Relaxed crystal structures

Sr6N3ICl2 (P-3m1), relaxed in r2SCAN:
{"group": "P-3m1", "cell": {"a": 3.934, "c": 21.803}, "sites": [["Sr", "2c", 0, 0, 0.2594], ["Sr", "2d", "1/3", "2/3", 0.0611], ["Sr", "2d", "1/3", "2/3", 0.6186], ["N", "1a", 0, 0, 0], ["N", "2d", "1/3", "2/3", 0.3203], ["I", "1b", 0, 0, 0.5], ["Cl", "2d", "1/3", "2/3", 0.8398]]}

BaSrPI (R3m), relaxed in r2SCAN:
{"group": "R3m", "cell": {"a": 4.638, "c": 24.291}, "sites": [["Sr", "3a", 0, 0, 0.2729], ["Ba", "3a", 0, 0, 0.7373], ["P", "3a", 0, 0, 0.0012], ["I", "3a", 0, 0, 0.5101]]}

BaSrPBr (R3m), relaxed in r2SCAN:
{"group": "R3m", "cell": {"a": 4.577, "c": 22.957}, "sites": [["Sr", "3a", 0, 0, 0.2655], ["Ba", "3a", 0, 0, 0.7392], ["P", "3a", 0, 0, -0.0017], ["Br", "3a", 0, 0, 0.5076]]}

BaSrAsI (R3m), relaxed in r2SCAN:
{"group": "R3m", "cell": {"a": 4.724, "c": 24.298}, "sites": [["Sr", "3a", 0, 0, 0.2716], ["Ba", "3a", 0, 0, 0.7388], ["As", "3a", 0, 0, 0.0012], ["I", "3a", 0, 0, 0.5098]]}

BaSrPI (R-3m), relaxed in r2SCAN:
{"group": "R-3m", "cell": {"a": 4.636, "c": 48.627}, "sites": [["Sr", "6c", 0, 0, 0.136], ["Ba", "6c", 0, 0, 0.3683], ["P", "3a", 0, 0, 0], ["P", "3b", 0, 0, 0.5], ["I", "6c", 0, 0, 0.2457]]}

BaSrAsI (P63mc), relaxed in r2SCAN:
{"group": "P6_3mc", "cell": {"a": 4.709, "c": 16.37}, "sites": [["As", "2a", 0, 0, 0], ["Ba", "2b", "1/3", "2/3", 0.1055], ["Sr", "2b", "1/3", "2/3", 0.4063], ["I", "2b", "1/3", "2/3", 0.763]]}

BaSrAsI (P-3m1), relaxed in r2SCAN:
{"group": "P-3m1", "cell": {"a": 4.706, "c": 16.387}, "sites": [["As", "1a", 0, 0, 0], ["As", "1b", 0, 0, 0.5], ["Ba", "2d", "1/3", "2/3", 0.1062], ["Sr", "2d", "1/3", "2/3", 0.4068], ["I", "2d", "1/3", "2/3", 0.7372]]}

SrSnN2 (I-42d), relaxed in HSE06:
{"group": "I-42d", "cell": {"a": 5.883, "c": 7.845}, "sites": [["Sn", "4a", 0, 0, 0], ["Sr", "4b", 0, 0, 0.5], ["N", "8d", 0.182, 0.25, 0.125]]}

BaSrPI (P21/m), relaxed in r2SCAN:
{"group": "P2_1/m", "cell": {"a": 8.058, "b": 4.64, "c": 8.505, "beta": 108.33}, "sites": [["Ba", "2e", 0.4849, 0.25, 0.2057], ["Sr", "2e", 0.0205, 0.25, 0.8123], ["P", "2e", 0.7561, 0.25, 0.0012], ["I", "2e", 0.2285, 0.25, 0.4924]]}
